Relaxed structures from a DFT study of an O vacancy holding one H in amorphous In-Ga-Zn oxide (In:Ga:Zn = 1:4:1)

They can include metastable forms and reference structures, such as a clean host or a free molecule. Learned potentials proposed many of the starting structures, and made any amorphous part.

A periodic cell (Ga48HIn12O101Zn12, charge +1), relaxed in r2SCAN:
174
Lattice="13.0809 0 0 0 13.0809 0 0 0 13.0809" pbc="T T T"
Zn 3.268 0.939 0.101
O 4.426 8.245 0.105
H 4.824 12.402 0.107
Ga 1.295 10.891 0.221
O 9.312 1.828 0.456
O 2.151 12.507 0.509
O 12.983 1.807 0.744
O 9.348 8.619 0.663
O 1.425 7.084 0.755
O 3.372 3.646 0.869
Ga 4.87 4.737 1.025
O 4.735 11.155 1.165
O 8.085 12.674 1.217
In 6.796 1.768 1.345
O 6.413 3.917 1.423
O 9.272 5.128 1.381
O 11.927 8.489 1.444
Zn 6.686 11.33 1.41
O 12.424 5.758 1.541
Ga 11.418 12.166 1.532
O 1.92 9.871 1.704
O 0.061 11.62 1.685
Ga 4.999 7.925 1.793
O 6.803 8.23 1.838
O 4.492 6.183 2.148
O 3.136 1.249 2.197
Ga 9.87 1.97 2.21
Ga 0.347 7.305 2.248
Ga 10.308 9.079 2.189
Ga 1.709 12.951 2.245
Ga 10.897 5.046 2.26
Ga 3.505 10.518 2.38
Ga 12.836 2.318 2.469
Ga 2.74 3.025 2.469
O 11.197 3.213 2.503
O 10.457 10.862 2.457
O 10.669 0.397 2.587
Zn 7.782 4.508 2.604
Zn 9.017 12.115 2.85
O 8.268 2.497 2.891
O 1.06 3.49 3.033
Zn 0.314 10.144 2.992
O 5.995 0.89 3.09
O 4.325 9.041 3.158
O 0.449 0.76 3.276
O 7.223 10.76 3.291
Ga 7.443 8.911 3.393
O 3.043 12.034 3.372
O 1.711 6.38 3.533
O 9.236 8.524 3.574
Ga 4.385 0.281 3.72
O 3.722 3.965 3.746
Ga 3.454 5.83 3.651
O 0.092 8.364 3.752
O 10.74 5.705 3.974
O 7.77 5.653 4.097
Zn 7.375 1.644 4.461
Zn 9.242 6.853 4.504
Zn 0.737 4.548 4.607
O 0.056 11.219 4.64
O 8.452 12.762 4.609
Ga 0.012 13.055 4.896
O 4.425 6.528 5.043
O 6.638 8.557 5.029
Ga 7.044 11.558 4.973
O 6.365 3.241 5.098
Ga 1.079 7.532 5.117
O 3.969 1.384 5.177
Ga 4.547 3.116 5.242
In 4.501 8.643 5.237
O 5.424 12.345 5.23
O 12.235 3.495 5.29
O 11.502 0.643 5.542
Ga 10.911 4.705 5.523
Ga 7.443 4.662 5.572
O 2.49 8.613 5.726
Ga 9.743 0.373 5.775
O 0.984 5.872 5.942
O 8.694 1.827 6.036
O 1.078 0.807 6.152
Ga 0.126 10.282 6.203
O 9.192 4.409 6.295
O 8.993 7.45 6.402
O 7.772 10.621 6.438
O 3.764 4.173 6.556
Ga 7.653 8.744 6.579
Ga 4.788 0.342 6.667
Ga 4.647 5.777 6.712
O 0.154 8.493 6.681
O 11.536 5.871 6.822
In 12.627 2.172 6.913
O 6.475 5.484 6.913
O 4.726 9.796 6.992
O 1.419 11.149 7.175
O 11.716 10.546 7.294
Ga 9.161 2.9 7.47
Ga 3.222 10.734 7.51
O 9.694 12.636 7.458
Ga 0.255 5.471 7.64
Zn 2.032 8.239 7.638
O 3.495 12.517 7.552
O 4.921 1.917 7.668
O 0.818 3.697 7.727
Ga 10.199 6.765 7.665
Ga 1.559 12.979 7.775
Ga 8.105 11.782 7.886
O 6.696 12.957 7.942
O 4.146 6.95 7.995
Ga 11.351 12.073 8.119
O 12.586 0.381 8.208
O 10.834 2.573 8.189
In 2.888 3.144 8.159
O 6.969 8.229 8.216
Zn 12.173 8.985 8.378
O 7.749 2.878 8.628
In 7.405 6.225 8.611
O 1.602 6.61 8.579
Ga 6.421 1.559 8.68
O 2.036 1.418 8.791
O 10.444 8.229 8.775
O 9.38 5.653 8.922
In 5.017 8.828 8.939
O 2.857 9.572 8.957
O 12.411 5.923 9.284
O 8.556 10.687 9.282
Ga 3.257 6.304 9.604
In 11.33 1.241 9.803
O 3.331 4.436 9.752
O 0.365 8.918 9.815
O 1.621 12.142 9.831
O 11.103 12.16 9.947
Ga 9.412 9.135 9.978
O 6.476 5.347 10.155
Ga 0.538 7.079 10.195
Zn 7.142 3.576 10.424
Ga 1.538 10.335 10.351
O 5.328 10.363 10.367
Ga 1.645 0.811 10.482
O 6.082 1.923 10.488
In 10.862 5.407 10.499
O 4.608 7.428 10.49
O 13.055 1.543 10.928
In 7.257 10.789 10.927
O 9.72 1.298 11.085
O 2.106 6.638 11.136
O 8.002 8.736 11.076
O 10.719 9.607 11.225
Ga 5.708 6.363 11.482
Ga 11.517 11.255 11.458
O 2.654 1.864 11.641
O 7.63 12.724 11.579
O 11.332 3.691 11.738
In 2.968 3.95 11.776
O 8.466 4.08 11.761
O 12.489 6.776 11.755
O 9.845 6.532 11.874
O 0.148 10.827 11.866
Ga 6.261 0.896 12.005
O 2.497 9.91 11.964
Ga 9.738 2.823 12.065
Ga 12.925 2.753 12.303
O 0.948 4.238 12.321
O 4.628 5.159 12.332
In 4.586 10.161 12.313
O 4.731 12.882 12.321
Zn 2.638 7.877 12.552
In 11.075 8.085 12.614
Ga 9.091 0.087 12.672
O 7.061 6.694 12.741
Ga 8.578 5.606 12.81
O 6.765 10.138 12.905
O 10.702 12.198 12.869
Ga 0.385 5.821 13.013
Ga 7.662 8.497 13.03

A periodic cell (Ga48HIn12O101Zn12, charge +1), relaxed in HSE06:
174
Lattice="13.0809 0 0 0 13.0809 0 0 0 13.0809" pbc="T T T"
Zn 3.263 0.939 0.087
O 4.399 8.242 0.125
H 4.824 12.397 0.091
Ga 1.285 10.921 0.23
O 9.345 1.809 0.438
O 2.136 12.531 0.535
O 12.966 1.848 0.709
O 9.334 8.605 0.658
O 1.401 7.085 0.772
O 3.355 3.663 0.887
Ga 4.856 4.74 1.037
O 4.738 11.151 1.134
O 8.096 12.651 1.211
In 6.79 1.78 1.345
O 6.387 3.914 1.448
O 9.273 5.123 1.386
Zn 6.693 11.316 1.394
O 12.421 5.729 1.549
O 11.889 8.437 1.45
Ga 11.404 12.133 1.52
O 1.936 9.9 1.702
O 0.035 11.579 1.657
Ga 4.988 7.92 1.802
O 6.788 8.221 1.839
O 3.156 1.266 2.209
Ga 9.88 1.95 2.194
O 4.479 6.182 2.163
Ga 10.287 9.059 2.187
Ga 10.893 5.024 2.271
Ga 0.318 7.283 2.256
Ga 1.765 12.973 2.273
Ga 12.846 2.316 2.438
Ga 3.525 10.524 2.365
O 10.445 10.837 2.447
Ga 2.747 3.033 2.492
O 11.199 3.192 2.51
O 10.668 0.374 2.566
Zn 7.782 4.502 2.606
Zn 9.019 12.101 2.846
O 8.278 2.486 2.866
O 1.061 3.465 3.049
Zn 0.333 10.146 2.991
O 6.01 0.9 3.087
O 0.447 0.744 3.246
O 4.33 9.051 3.16
O 7.208 10.751 3.295
Ga 7.423 8.906 3.392
O 3.09 12.043 3.366
O 1.702 6.354 3.549
O 9.211 8.511 3.564
Ga 4.42 0.288 3.737
Ga 3.449 5.825 3.669
O 0.105 8.359 3.743
O 3.715 3.965 3.779
O 10.729 5.686 3.982
O 7.77 5.638 4.11
Zn 7.387 1.658 4.453
Zn 9.235 6.849 4.505
Zn 0.718 4.547 4.612
O 0.086 11.231 4.634
O 8.471 12.735 4.609
Ga 0.013 13.064 4.88
O 6.621 8.561 5.03
Ga 7.058 11.551 4.977
O 6.364 3.246 5.11
O 4.413 6.531 5.061
Ga 1.076 7.529 5.116
O 3.977 1.384 5.18
In 4.489 8.642 5.234
O 5.455 12.368 5.238
Ga 4.552 3.112 5.274
O 12.222 3.506 5.32
O 11.506 0.636 5.532
Ga 10.897 4.71 5.543
Ga 7.437 4.663 5.589
O 2.49 8.599 5.718
Ga 9.752 0.354 5.766
O 8.705 1.807 6.022
O 0.955 5.88 5.951
O 1.069 0.82 6.141
Ga 0.154 10.296 6.194
O 9.183 4.39 6.306
O 8.979 7.456 6.404
O 7.768 10.613 6.447
O 3.77 4.17 6.587
Ga 7.634 8.74 6.58
Ga 4.8 0.35 6.67
Ga 4.642 5.783 6.727
O 0.165 8.512 6.671
O 11.511 5.885 6.835
In 12.62 2.172 6.913
O 6.468 5.488 6.925
O 4.71 9.779 6.993
O 1.446 11.166 7.157
O 11.75 10.57 7.278
O 9.707 12.614 7.443
Ga 9.161 2.871 7.458
Ga 3.235 10.745 7.525
O 3.51 12.523 7.548
Ga 0.233 5.491 7.647
Zn 2.037 8.239 7.635
O 4.964 1.914 7.651
O 0.786 3.714 7.742
Ga 10.187 6.796 7.671
Ga 1.581 12.996 7.751
Ga 8.121 11.773 7.892
O 4.124 6.949 8.007
O 6.72 12.938 7.972
Ga 11.37 12.085 8.106
O 12.596 0.393 8.201
O 10.83 2.544 8.177
In 2.836 3.196 8.174
O 6.944 8.217 8.21
Zn 12.182 9.003 8.36
O 7.768 2.853 8.629
In 7.395 6.23 8.615
O 1.585 6.619 8.588
Ga 6.436 1.542 8.684
O 2.06 1.434 8.769
O 10.442 8.272 8.754
O 9.37 5.702 8.937
In 5.005 8.819 8.94
O 2.86 9.581 8.958
O 12.392 5.963 9.289
O 8.557 10.692 9.298
Ga 3.237 6.321 9.622
In 11.334 1.234 9.795
O 3.297 4.453 9.773
O 0.367 8.945 9.81
O 1.639 12.162 9.82
O 11.13 12.156 9.933
Ga 9.432 9.157 9.985
O 6.486 5.334 10.15
Ga 0.526 7.11 10.199
Zn 7.161 3.564 10.413
O 5.333 10.334 10.379
Ga 1.54 10.359 10.357
Ga 1.647 0.831 10.456
O 6.104 1.909 10.491
In 10.861 5.418 10.493
O 4.623 7.41 10.487
O 13.061 1.572 10.893
In 7.252 10.776 10.927
O 9.731 1.286 11.07
O 2.093 6.688 11.136
O 8.028 8.746 11.078
O 10.74 9.602 11.238
Ga 11.528 11.255 11.45
Ga 5.707 6.332 11.476
O 2.643 1.876 11.633
O 7.632 12.702 11.59
O 11.322 3.692 11.695
In 2.964 3.947 11.791
O 8.46 4.058 11.782
O 12.485 6.791 11.764
O 0.168 10.865 11.85
O 9.854 6.508 11.886
Ga 6.281 0.89 12.005
Ga 9.743 2.808 12.047
O 2.498 9.933 11.969
Ga 12.924 2.777 12.267
O 0.946 4.26 12.303
O 4.625 5.144 12.34
In 4.585 10.127 12.312
O 4.736 12.916 12.333
Zn 2.602 7.906 12.578
In 11.055 8.074 12.619
Ga 9.092 0.073 12.677
O 7.068 6.684 12.722
Ga 8.582 5.59 12.813
O 6.755 10.113 12.894
O 10.698 12.18 12.857
Ga 0.373 5.829 13.015
Ga 7.659 8.483 13.018
